Relaxed crystal structures

PrCd3O5 (P-6m2), relaxed in r2SCAN:
{"group": "P-6m2", "cell": {"a": 3.708, "c": 12.164}, "sites": [["Pr", "1a", 0, 0, 0], ["Cd", "1d", "1/3", "2/3", 0.5], ["Cd", "2i", "2/3", "1/3", 0.2827], ["O", "1f", "2/3", "1/3", 0.5], ["O", "2h", "1/3", "2/3", 0.3216], ["O", "2i", "2/3", "1/3", 0.1016]]}

PrCd3O5 (C2/m), relaxed in r2SCAN:
{"group": "C2/m", "cell": {"a": 4.675, "b": 14.72, "c": 7.779, "beta": 107.14}, "sites": [["Pr", "4g", 0, 0.1546, 0], ["Cd", "4i", 0.1763, 0, 0.3515], ["Cd", "8j", 0.3308, 0.1629, 0.6594], ["O", "4g", 0, 0.3164, 0], ["O", "4i", 0.3146, 0, 0.6464], ["O", "8j", 0.1671, 0.1709, 0.3363], ["O", "4i", 0.1582, 0, 0.0611]]}

PrCd3O5 (C2/m), relaxed in r2SCAN:
{"group": "C2/m", "cell": {"a": 6.75, "b": 3.981, "c": 20.59, "beta": 92.63}, "sites": [["Pr", "4i", 0.276, 0, 0.0863], ["O", "4i", 0.9135, 0, 0.021], ["O", "4i", 0.6162, 0, 0.1106], ["O", "4i", 0.2917, 0, 0.215], ["Cd", "4i", 0.6295, 0, 0.22], ["Cd", "4i", 0.3077, 0, 0.3298], ["O", "4i", 0.645, 0, 0.3313], ["Cd", "4i", 0.6606, 0, 0.4438], ["O", "4i", 0.3235, 0, 0.4432]]}

CdO (P63/mmc), relaxed in r2SCAN:
{"group": "P6_3/mmc", "cell": {"a": 3.866, "c": 4.734}, "sites": [["Cd", "2c", "1/3", "2/3", 0.25], ["O", "2d", "1/3", "2/3", 0.75]]}

PrCd3O5 (C2/m), relaxed in r2SCAN:
{"group": "C2/m", "cell": {"a": 6.713, "b": 3.974, "c": 82.668, "beta": 92.58}, "sites": [["Pr", "4i", 0.6784, 0, 0.0186], ["Pr", "4i", 0.2286, 0, 0.0619], ["Pr", "4i", 0.5849, 0, 0.0992], ["Pr", "4i", 0.1348, 0, 0.1424], ["O", "4i", 0.3362, 0, 0.0111], ["O", "4i", 0.5708, 0, 0.0694], ["O", "4i", 0.2433, 0, 0.0917], ["O", "4i", 0.4762, 0, 0.1486], ["O", "4i", 0.8699, 0, 0.0459], ["O", "4i", 0.0372, 0, 0.0347], ["O", "4i", 0.7754, 0, 0.1263], ["O", "4i", 0.9458, 0, 0.1154], ["O", "4i", 0.1509, 0, 0.1746], ["Cd", "4i", 0.4894, 0, 0.1759], ["Cd", "4i", 0.1668, 0, 0.2033], ["O", "4i", 0.5047, 0, 0.2037], ["O", "4i", 0.1824, 0, 0.2317], ["Cd", "4i", 0.5202, 0, 0.2318], ["Cd", "4i", 0.1981, 0, 0.26], ["O", "4i", 0.5359, 0, 0.26], ["O", "4i", 0.2137, 0, 0.2882], ["Cd", "4i", 0.5514, 0, 0.2882], ["Cd", "4i", 0.2294, 0, 0.3165], ["O", "4i", 0.5672, 0, 0.3165], ["O", "4i", 0.245, 0, 0.3447], ["Cd", "4i", 0.5827, 0, 0.3447], ["Cd", "4i", 0.2608, 0, 0.3729], ["O", "4i", 0.5985, 0, 0.3729], ["O", "4i", 0.2763, 0, 0.4012], ["Cd", "4i", 0.614, 0, 0.4012], ["Cd", "4i", 0.2921, 0, 0.4294], ["O", "4i", 0.6298, 0, 0.4294], ["O", "4i", 0.3076, 0, 0.4576], ["Cd", "4i", 0.6453, 0, 0.4576], ["Cd", "4i", 0.3234, 0, 0.4859], ["O", "4i", 0.6611, 0, 0.4859]]}

PrCd3O5 (Cmcm), relaxed in r2SCAN:
{"group": "Cmcm", "cell": {"a": 3.398, "b": 10.979, "c": 13.272}, "sites": [["Cd", "4a", 0, 0, 0], ["Cd", "8f", 0, 0.2724, 0.1058], ["Pr", "4c", 0, 0.5296, 0.25], ["O", "4c", 0, 0.178, 0.25], ["O", "8f", 0, 0.3636, 0.5526], ["O", "8f", 0, 0.0812, 0.6463]]}

PrCd3O5 (P-1), relaxed in r2SCAN:
{"group": "P-1", "cell": {"a": 6.635, "b": 6.562, "c": 23.616, "alpha": 86.36, "beta": 86.28, "gamma": 94.65}, "sites": [["Pr", "2i", 0.5408, 0.2561, 0.0462], ["Pr", "2i", 0.936, 0.7208, 0.0462], ["O", "2i", 0.8922, 0.3477, 0.0427], ["O", "2i", 0.5863, 0.631, 0.0427], ["O", "2i", 0.1595, 0.0622, 0.0439], ["O", "2i", 0.3184, 0.9159, 0.044], ["Pr", "2i", 0.0238, 0.2411, 0.1267], ["Pr", "2i", 0.4127, 0.6957, 0.1267], ["O", "2i", 0.3676, 0.3369, 0.1294], ["O", "2i", 0.0676, 0.5985, 0.1293], ["O", "2i", 0.6389, 0.0444, 0.1337], ["O", "2i", 0.7941, 0.8885, 0.1339], ["Cd", "2i", 0.1877, 0.9373, 0.2501], ["Cd", "2i", 0.6915, 0.9409, 0.2354], ["Cd", "2i", 0.1889, 0.4382, 0.2459], ["Cd", "2i", 0.6888, 0.4384, 0.246], ["O", "2i", 0.9425, 0.198, 0.2345], ["O", "2i", 0.4369, 0.1806, 0.2532], ["O", "2i", 0.9371, 0.6923, 0.2532], ["O", "2i", 0.4408, 0.6843, 0.2346], ["O", "2i", 0.1628, 0.9127, 0.3492], ["O", "2i", 0.6635, 0.9133, 0.3466], ["O", "2i", 0.1636, 0.4132, 0.3463], ["O", "2i", 0.6633, 0.413, 0.3472], ["Cd", "2i", 0.9112, 0.163, 0.3465], ["Cd", "2i", 0.4157, 0.1606, 0.3492], ["Cd", "2i", 0.91, 0.6646, 0.3492], ["Cd", "2i", 0.4159, 0.6636, 0.3465], ["Cd", "2i", 0.1377, 0.8874, 0.4499], ["Cd", "2i", 0.6379, 0.8877, 0.4485], ["Cd", "2i", 0.1379, 0.388, 0.4484], ["Cd", "2i", 0.6376, 0.3877, 0.4497], ["O", "2i", 0.8878, 0.1386, 0.4483], ["O", "2i", 0.3876, 0.1379, 0.4504], ["O", "2i", 0.8874, 0.6369, 0.4503], ["O", "2i", 0.3882, 0.6372, 0.4481]]}

PrCd3O5 (Cmc21), relaxed in r2SCAN:
{"group": "Cmc2_1", "cell": {"a": 3.418, "b": 11.173, "c": 26.202}, "sites": [["Cd", "4a", 0, -0.0044, 0], ["Cd", "4a", 0, 0.2683, 0.0502], ["Cd", "4a", 0, 0.7215, 0.9466], ["Cd", "4a", 0, 0.543, 0.1083], ["Cd", "4a", 0, 0.4482, 0.8917], ["Pr", "4a", 0, 0.807, 0.1657], ["Cd", "4a", 0, 0.1863, 0.844], ["Pr", "4a", 0, 0.0243, 0.2582], ["O", "4a", 0, 0.632, 0.0274], ["O", "4a", 0, 0.3606, 0.9738], ["O", "4a", 0, 0.9082, 0.082], ["O", "4a", 0, 0.0853, 0.921], ["O", "4a", 0, 0.1839, 0.1299], ["O", "4a", 0, 0.8113, 0.8679], ["O", "4a", 0, 0.4533, 0.1899], ["O", "4a", 0, 0.5355, 0.8148], ["O", "4a", 0, 0.674, 0.2378], ["O", "4a", 0, 0.7955, 0.2586]]}

PrCd3O5 (P21/c), relaxed in r2SCAN:
{"group": "P2_1/a", "cell": {"a": 6.791, "b": 3.953, "c": 20.632, "beta": 91.33}, "sites": [["Pr", "4e", 0.6398, -0.0006, 0.087], ["O", "4e", 0.9366, 0.1245, 0.0162], ["O", "4e", 0.3044, -0.0003, 0.1119], ["O", "4e", 0.6472, 0.0002, 0.2154], ["Cd", "4e", 0.3129, -0.0003, 0.2208], ["Cd", "4e", 0.6553, 0.0002, 0.3301], ["O", "4e", 0.3207, -0.0001, 0.3317], ["Cd", "4e", 0.3287, -0.0001, 0.4439], ["O", "4e", 0.6634, 0.0001, 0.4433]]}

PrCd3O5 (R-3m), relaxed in r2SCAN:
{"group": "R-3m", "cell": {"a": 3.919, "c": 63.259}, "sites": [["Pr", "6c", 0, 0, 0.6925], ["O", "6c", 0, 0, 0.346], ["O", "6c", 0, 0, 0.0413], ["O", "6c", 0, 0, 0.7425], ["Cd", "6c", 0, 0, 0.0748], ["Cd", "6c", 0, 0, 0.7782], ["O", "6c", 0, 0, 0.1114], ["Cd", "6c", 0, 0, 0.1481], ["O", "6c", 0, 0, 0.8151]]}

PrCd3O5 (C2/m), relaxed in r2SCAN:
{"group": "C2/m", "cell": {"a": 6.725, "b": 3.976, "c": 41.285, "beta": 92.6}, "sites": [["Pr", "4i", 0.1778, 0, 0.0373], ["Pr", "4i", 0.2713, 0, 0.8763], ["Cd", "4i", 0.0831, 0, 0.1906], ["Cd", "4i", 0.1138, 0, 0.3024], ["Cd", "4i", 0.1451, 0, 0.4153], ["Cd", "4i", 0.1765, 0, 0.5282], ["Cd", "4i", 0.2079, 0, 0.6412], ["Cd", "4i", 0.2393, 0, 0.7545], ["O", "4i", 0.0699, 0, 0.136], ["O", "4i", 0.0983, 0, 0.2462], ["O", "4i", 0.1295, 0, 0.3588], ["O", "4i", 0.1609, 0, 0.4718], ["O", "4i", 0.1635, 0, 0.9776], ["O", "4i", 0.1923, 0, 0.5847], ["O", "4i", 0.2237, 0, 0.6978], ["O", "4i", 0.2551, 0, 0.8119], ["O", "4i", 0.3689, 0, 0.0913], ["O", "4i", 0.4607, 0, 0.9303]]}
